Relaxed structures from a DFT study of an O vacancy near the interface of monoclinic ZrO2(001) on amorphous SiO2

They can include metastable forms and reference structures, such as a clean host or a free molecule. Learned potentials proposed many of the starting structures, and made any amorphous part.

A periodic cell (O355Si78Zr100, charge -2), relaxed in HSE06:
533
Lattice="11.6852 11.6515 0 -11.4247 11.6515 0 0 0 26.6745" pbc="T T T"
O 0.547 4.124 0.1
O 2.899 8.71 0.142
O -3.526 8.912 0.125
O 8.027 8.892 0.143
O -8.053 11.427 0.106
O 3.497 11.426 0.09
O -0.805 13.5 0.144
O 0.685 15.78 0.09
O 3.023 20.371 0.12
O -0.939 1.841 0.154
O 1.175 6.815 0.228
O 1.321 18.465 0.232
O -5.172 15.843 0.355
O 6.379 15.856 0.353
O 0.598 9.394 0.524
O -8.621 13.958 0.536
O 2.939 13.962 0.528
O 0.728 21.041 0.54
O -1.817 5.364 0.559
O -3.9 11.938 0.646
O -1.684 17.007 0.552
Zr -5.786 11.501 0.697
O 7.636 11.917 0.688
O -6.079 7.112 0.806
Zr 5.736 11.48 0.761
O 5.452 7.093 0.871
Zr -1.453 9.087 1.009
Zr 3.689 18.493 1.016
Zr -1.34 20.733 1.026
Zr 3.533 6.835 1.066
Zr 0.812 2.254 1.284
Zr -3.709 4.524 1.291
Zr 0.951 13.908 1.277
Zr -3.575 16.171 1.292
Zr -2.217 12.45 1.442
Zr -6.623 14.875 1.438
Zr 4.925 14.881 1.431
Zr 9.318 12.447 1.451
Zr 0.152 5.647 1.63
Zr -9.113 10.189 1.587
Zr 2.466 10.197 1.601
Zr 0.279 17.294 1.627
Zr -4.673 8.056 1.703
Zr 6.868 8.056 1.735
O 3.688 4.917 1.811
O -10.196 11.979 1.817
O 1.357 11.987 1.808
O 8.535 14.369 1.843
O 3.819 16.599 1.791
O -5.619 9.825 1.916
O -3.022 14.36 1.856
O -0.81 7.426 2.046
O 5.959 9.816 1.961
O -0.683 19.068 2.049
O -1.351 10.791 2.428
O 10.206 10.79 2.434
O -5.912 13.114 2.387
O 5.66 13.136 2.389
O -3.747 6.228 2.498
O -3.617 17.866 2.491
O 0.92 3.822 2.588
O -8.234 8.45 2.603
O 3.328 8.462 2.628
O 1.054 15.473 2.581
O -0.62 1.761 2.79
O 1.771 6.327 2.815
O -2.845 8.737 2.752
O 8.713 8.726 2.765
O -7.647 11.048 2.818
O 3.949 11.07 2.761
O -0.497 13.413 2.781
O 1.876 17.976 2.836
O -5.052 15.68 2.872
O 6.506 15.704 2.873
O 3.703 14.546 3.242
O -1.125 5.177 3.267
O 1.265 9.844 3.283
O -3.222 12.215 3.314
O 8.355 12.239 3.341
O -7.861 14.515 3.266
O -1.003 16.816 3.257
O 1.399 21.473 3.296
O -5.614 7.656 3.522
O 5.971 7.642 3.579
Zr -11.199 11.657 3.704
Zr 0.375 11.672 3.701
Zr -4.2 13.966 3.748
Zr 2.801 16.303 3.744
Zr 2.661 4.652 3.752
Zr -1.957 7.047 3.762
Zr -6.66 9.435 3.788
Zr 7.348 13.978 3.752
Zr -1.847 18.681 3.764
Zr 4.91 9.425 3.882
Zr -2.795 10.397 4.13
Zr -7.418 12.716 4.06
Zr 4.168 12.712 4.053
Zr -0.599 3.391 4.201
Zr -5.166 5.749 4.215
Zr 1.822 8.035 4.175
Zr 8.751 10.399 4.155
Zr -0.465 15.043 4.2
Zr -5.045 17.388 4.221
Zr 1.926 19.659 4.167
O 2.089 12.478 4.428
O 4.376 5.395 4.526
O -4.821 10.106 4.504
O 6.754 10.132 4.504
O -9.461 12.427 4.459
O 4.515 17.086 4.52
O -2.608 3.078 4.554
O -0.209 7.615 4.604
O -2.479 14.709 4.555
O -0.092 19.257 4.612
O 1.313 3.651 5.146
O 10.659 10.647 5.07
O -0.919 10.67 5.072
O -5.525 12.984 5.064
O 6.036 13.062 5.057
O 1.439 15.349 5.137
O -3.139 17.624 5.133
O -3.262 6.008 5.157
O 3.668 8.226 5.203
O -7.882 8.334 5.191
O 4.347 10.95 5.323
O -0.295 1.479 5.385
O 2.093 6.086 5.441
O -2.482 8.464 5.42
O -7.109 10.804 5.391
O -0.159 13.142 5.386
O -4.741 15.439 5.436
O 6.824 15.496 5.444
O -2.374 20.107 5.431
O 2.248 17.781 5.453
O 1.411 9.06 5.942
O -7.802 13.711 5.944
O 3.753 13.774 5.92
O -0.966 4.435 5.997
O 8.386 11.348 5.992
O -3.197 11.422 5.951
O -0.843 16.091 5.992
O 1.513 20.7 5.951
O 6.01 6.608 6.112
O -5.534 6.678 6.087
Zr 1.608 1.739 6.339
Zr -5.2 11.05 6.339
Zr 1.77 13.382 6.333
Zr -2.993 4.095 6.403
Zr 3.959 6.396 6.428
Zr -0.549 8.69 6.388
Zr 6.308 10.909 6.373
Zr -2.873 15.761 6.396
Zr 4.111 18.056 6.425
Zr -0.475 20.33 6.4
Zr -1.428 12.084 6.742
Zr 10.1 12.068 6.736
Zr 5.497 14.409 6.742
Zr 0.792 5.098 6.826
Zr -3.768 7.42 6.826
Zr -8.418 9.732 6.781
Zr 3.283 9.726 6.756
Zr -6.069 14.421 6.752
Zr 0.918 16.754 6.818
Zr -3.695 19.109 6.844
O -9.383 11.531 7.092
O 2.212 11.557 7.089
O 4.407 4.55 7.196
O -4.749 9.209 7.155
O -2.359 13.925 7.19
O 9.186 13.919 7.182
O 4.562 16.238 7.192
O -0.126 6.908 7.283
O 0.014 18.558 7.285
O -0.595 10.378 7.669
O -5.177 12.718 7.693
O 6.37 12.729 7.718
O -0.468 22.021 7.663
O 1.653 3.38 7.76
O -2.916 5.721 7.814
O -7.522 8.034 7.805
O 1.788 15.045 7.753
O -2.805 17.372 7.813
O 4.006 7.967 7.854
O 0.126 1.288 8.004
O -6.708 10.596 7.977
O 4.836 10.612 8.019
O 0.254 12.937 7.998
O -4.334 15.305 8.037
O 7.232 15.315 8.046
O 2.464 5.932 8.082
O -2.096 8.254 8.092
O 2.618 17.611 8.082
O -1.951 19.883 8.098
O 2.031 9.369 8.526
O -2.545 11.739 8.546
O 2.143 21.019 8.538
O 9.04 11.766 8.58
O -7.121 14.092 8.586
O 4.419 14.109 8.566
O -0.324 4.74 8.67
O -4.837 7.095 8.727
O 6.73 7.129 8.703
O -0.195 16.385 8.655
Zr 5.729 8.898 8.944
Zr -10.471 11.191 8.927
Zr 1.152 11.188 8.901
Zr -3.442 13.549 8.943
Zr 8.097 13.547 8.944
Zr 3.348 4.236 9.022
Zr -5.828 8.881 8.988
Zr 3.488 15.889 9.01
Zr -1.227 6.571 9.124
Zr -1.103 18.209 9.121
Zr -6.693 12.252 9.322
Zr 4.908 12.265 9.319
Zr 0.154 2.918 9.416
Zr -2.093 9.934 9.376
Zr 9.386 9.928 9.358
Zr 0.294 14.565 9.407
Zr -4.392 5.258 9.472
Zr 2.519 7.634 9.471
Zr -4.263 16.923 9.452
Zr 2.64 19.269 9.484
O -8.699 11.88 9.72
O 2.88 11.903 9.72
O -4.088 9.601 9.782
O -1.839 2.457 9.938
O 7.46 9.551 9.861
O -1.705 14.083 9.94
O -6.276 16.6 9.899
O 5.281 16.585 9.919
O 0.536 7.17 9.963
O 0.671 18.808 9.969
O -0.223 10.228 10.225
O -0.133 21.859 10.219
O -4.798 12.506 10.289
O 6.782 12.508 10.317
O 2.151 14.864 10.348
O 2.02 3.188 10.356
O -7.117 7.807 10.431
O -2.413 17.052 10.43
O -2.54 5.428 10.455
O 4.426 7.787 10.464
O 0.471 0.975 10.604
O -6.355 10.299 10.565
O 5.197 10.325 10.578
O 0.622 12.646 10.603
O -4.027 14.968 10.567
O 7.533 14.975 10.582
O 2.859 5.611 10.674
O 2.998 17.285 10.678
O -1.771 7.961 10.802
O -1.646 19.569 10.823
O 2.116 8.945 11.135
O -7.078 13.273 11.115
O 4.493 13.31 11.107
O 2.245 20.577 11.14
O 9.02 11.042 11.194
O -2.516 11.051 11.177
O -0.216 3.908 11.308
O -0.092 15.566 11.293
Zr -2.266 3.661 11.639
Zr 4.745 6.003 11.65
O -4.804 6.2 11.589
Zr -9.094 12.854 11.577
Zr 2.483 12.867 11.564
Zr -2.142 15.313 11.626
O -4.668 17.854 11.576
Zr 0.119 8.333 11.748
Zr -4.426 10.539 11.654
Zr 7.116 10.525 11.686
Zr 4.881 17.622 11.671
Zr -5.252 13.877 11.818
Zr 6.311 13.874 11.834
Zr 0.229 19.963 11.755
Zr -7.693 9.544 11.926
Zr 3.863 9.558 11.923
Zr -0.716 11.638 11.865
Zr 10.815 11.615 11.865
Zr 1.575 4.624 12.068
Zr 1.694 16.279 12.061
Zr -3.069 7.102 12.446
O -3.941 8.841 12.44
O -8.503 11.232 12.397
O 3.052 11.25 12.4
O 7.624 8.843 12.506
O -6.391 15.516 12.535
Zr -2.952 18.753 12.469
O 1.477 6.952 12.597
O 5.176 15.534 12.556
O 1.599 18.587 12.602
O -0.466 9.929 12.733
O -0.335 21.565 12.738
O 2.567 2.908 12.908
O -4.184 12.342 12.927
O -1.734 13.297 12.881
O 9.823 13.291 12.889
O 2.699 14.572 12.897
O 7.369 12.344 12.951
O -2.112 4.983 13.149
O -7.552 7.796 13.05
O 4.004 7.823 13.069
O -6.054 10.603 13.133
O -3.753 14.745 13.079
O 7.813 14.748 13.093
O -1.987 16.627 13.141
O 5.49 10.607 13.156
O -10.752 12.264 13.213
O 0.8 12.28 13.225
O 3.315 5.474 13.301
O -0.982 7.128 13.256
O 3.437 17.109 13.311
O -0.855 18.773 13.279
Si 2.728 6.959 13.615
Si -7.392 14.76 13.58
Si 4.157 14.772 13.585
Si 2.853 18.595 13.615
O 0.49 4.847 13.687
O -6.633 13.251 13.659
O 4.92 13.262 13.657
Si -3.138 13.372 13.689
Si 8.421 13.371 13.703
O 0.61 16.482 13.684
Si -0.871 5.633 13.982
Si -0.75 17.269 13.987
O 1.579 9.883 14.315
Si -6.376 11.703 14.27
Si 5.169 11.716 14.282
O 1.714 21.518 14.31
O -3.399 7.005 14.445
Si -10.747 11.327 14.513
Si 0.801 11.341 14.523
O -3.269 18.625 14.469
O 2.285 7.458 15.1
O -7.622 11.148 15.098
O -0.7 11.064 15.126
O 10.865 11.053 15.124
O 3.917 11.178 15.111
O -7.469 15.231 15.083
O 4.068 15.218 15.094
O 2.424 19.101 15.1
O -3.233 13.35 15.318
O 8.326 13.352 15.332
O -5.29 11.898 15.441
O 6.255 11.912 15.452
O -1.038 5.409 15.587
Si 1.624 8.857 15.581
O -0.918 17.033 15.59
Si 1.759 20.499 15.581
O 9.074 9.135 15.683
O -2.49 9.15 15.69
O -9.932 11.991 15.772
O 1.605 12 15.791
Si -3.232 7.704 15.869
Si -3.092 19.342 15.882
O 0.092 8.724 16.066
Si -1.102 9.835 16.109
O 0.23 20.367 16.072
Si -0.966 21.476 16.106
Si -8.641 11.179 16.328
Si 2.901 11.191 16.342
Si -4.534 13.036 16.28
Si 7.019 13.046 16.289
O -4.681 7.904 16.539
O -5.434 14.381 16.522
O 6.122 14.395 16.525
Si -6.824 15.236 16.545
O 6.889 7.898 16.559
Si 4.726 15.24 16.55
O -9.043 9.639 16.698
O 2.505 9.647 16.702
O 4.755 5.147 16.915
O 4.874 16.807 16.9
Si -1.19 5.863 17.124
O -2.424 6.898 17.052
Si -1.053 17.496 17.127
O -2.275 18.545 17.065
O -7.938 14.581 17.506
O 3.623 14.589 17.525
O 0.173 6.58 17.622
O -1.213 10.414 17.599
O 10.337 10.406 17.594
O -8.023 11.932 17.605
O 3.518 11.938 17.623
O 0.322 18.2 17.611
O -6.91 7.732 17.73
O 4.644 7.733 17.716
O -4.202 12.404 17.733
O 7.346 12.414 17.742
Si -5.408 8.359 17.887
Si 6.142 8.364 17.89
Si 4.22 6.192 18.033
O -5.189 9.95 17.993
O 6.358 9.956 17.984
Si 4.356 17.84 18.038
O -1.424 4.695 18.27
O 2.637 6.09 18.258
O -1.293 16.335 18.277
O 2.778 17.735 18.289
Si -8.36 13.31 18.389
Si 3.195 13.319 18.407
O 1.496 1.67 18.739
Si -4.476 11.174 18.778
Si 7.073 11.175 18.776
O 1.627 13.342 18.76
Si 1.188 6.439 18.86
Si 1.319 18.08 18.866
Si 10.129 10.709 19.149
Si -1.419 10.712 19.155
O -4.858 7.74 19.294
O 6.671 7.759 19.312
O 4.986 5.731 19.375
O -3.024 10.812 19.426
O 8.526 10.809 19.42
O 5.144 17.362 19.361
O -0.635 12.072 19.522
O 10.914 12.071 19.51
O 1.257 7.809 19.695
O -7.438 13.375 19.697
O 4.122 13.379 19.712
O 1.372 19.458 19.688
Si -0.753 4.411 19.75
O 0.626 5.263 19.818
Si -0.631 16.061 19.763
O 0.748 16.913 19.831
Si 0.382 1.475 19.901
O -5.546 11.522 19.938
O 6.005 11.516 19.94
Si 0.513 13.132 19.919
O -0.392 2.874 20.048
O -0.737 9.531 20.038
O -0.615 21.184 20.036
O -0.269 14.526 20.075
Si -5.372 6.475 20.157
Si 6.159 6.491 20.17
O -4.135 5.485 20.396
O -4.026 17.151 20.4
O -9.736 10.202 20.512
O 1.824 10.208 20.516
Si 0.708 9.022 20.58
Si 0.829 20.671 20.577
Si -6.596 12.464 20.72
Si 4.966 12.462 20.729
O -1.724 4.846 20.973
O -1.612 16.505 20.974
O -10.245 12.638 21.246
O 1.314 12.64 21.261
Si -3.184 5.021 21.615
O -6.039 6.874 21.586
O 5.499 6.883 21.605
Si -9.345 11.324 21.631
Si 2.218 11.326 21.638
O -7.742 11.65 21.572
O 3.82 11.651 21.58
O -5.63 13.438 21.557
O 5.942 13.426 21.567
Si -3.071 16.687 21.616
O 0.56 8.583 22.135
O -6.178 15.922 22.106
O 5.403 15.914 22.097
O 0.678 20.233 22.132
O -3.669 15.27 22.2
O 7.907 15.256 22.201
Si -5.178 14.696 22.444
Si 6.396 14.686 22.448
Si 5.08 5.77 22.707
O -3.197 6.203 22.747
Si 5.223 17.414 22.688
O -3.079 17.869 22.747
O -9.809 10.696 23.072
O 1.762 10.694 23.079
O 3.731 17.535 23.23
O 3.595 5.901 23.264
Si 0.784 9.431 23.497
Si 0.895 21.087 23.492
O -5.475 5.919 23.956
O -0.64 9.934 24.042
O -5.356 14.143 23.961
O 6.215 14.146 23.969
O -5.345 17.564 23.966
O -0.533 21.588 24.032
Si -4.062 6.663 24.061
Si -3.938 18.321 24.069
O -4.31 8.235 24.315
O 7.225 8.237 24.335
O -1.188 12.367 24.435
O 10.353 12.363 24.448
O -0.199 2.999 24.527
O 1.74 4.701 24.47
O -0.072 14.661 24.517
O 1.873 16.354 24.454
O -3.148 10.483 24.563
O 8.384 10.481 24.587
Si 3.246 5.209 24.699
O 1.374 8.503 24.678
O -7.868 13.114 24.68
O 3.698 13.117 24.672
Si 3.381 16.855 24.67
O 1.481 20.161 24.678
O -0.593 17.189 24.848
O -0.73 5.527 24.851
Si -1.63 10.869 24.892
Si 9.907 10.862 24.9
Si -6.591 14.107 24.989
Si 4.976 14.107 24.993
O -7.236 15.577 25.027
O 4.324 15.578 25.016
Si 0.355 4.382 25.169
Si 0.489 16.041 25.16
Si -0.348 1.618 25.313
Si -0.211 13.28 25.302
O -3.293 6.078 25.36
Si -4.161 9.486 25.362
Si 7.376 9.482 25.393
O -3.158 17.733 25.358
O -10.27 12.713 25.739
O 1.291 12.728 25.73
O -5.491 10.284 25.777
O 6.048 10.269 25.827
O 3.601 17.892 25.83
O 3.465 6.227 25.873
Si -1.759 6.26 25.86
Si -1.625 17.915 25.859
O -1.323 7.774 26.087
Si -8.639 12.754 26.068
Si 2.923 12.758 26.058
O -1.182 19.425 26.094
Si 1.404 8.3 26.284
Si 1.522 19.951 26.282
O -6.153 13.514 26.444
O 10.057 10.84 26.513
O -1.493 10.853 26.506
O 5.401 13.519 26.453
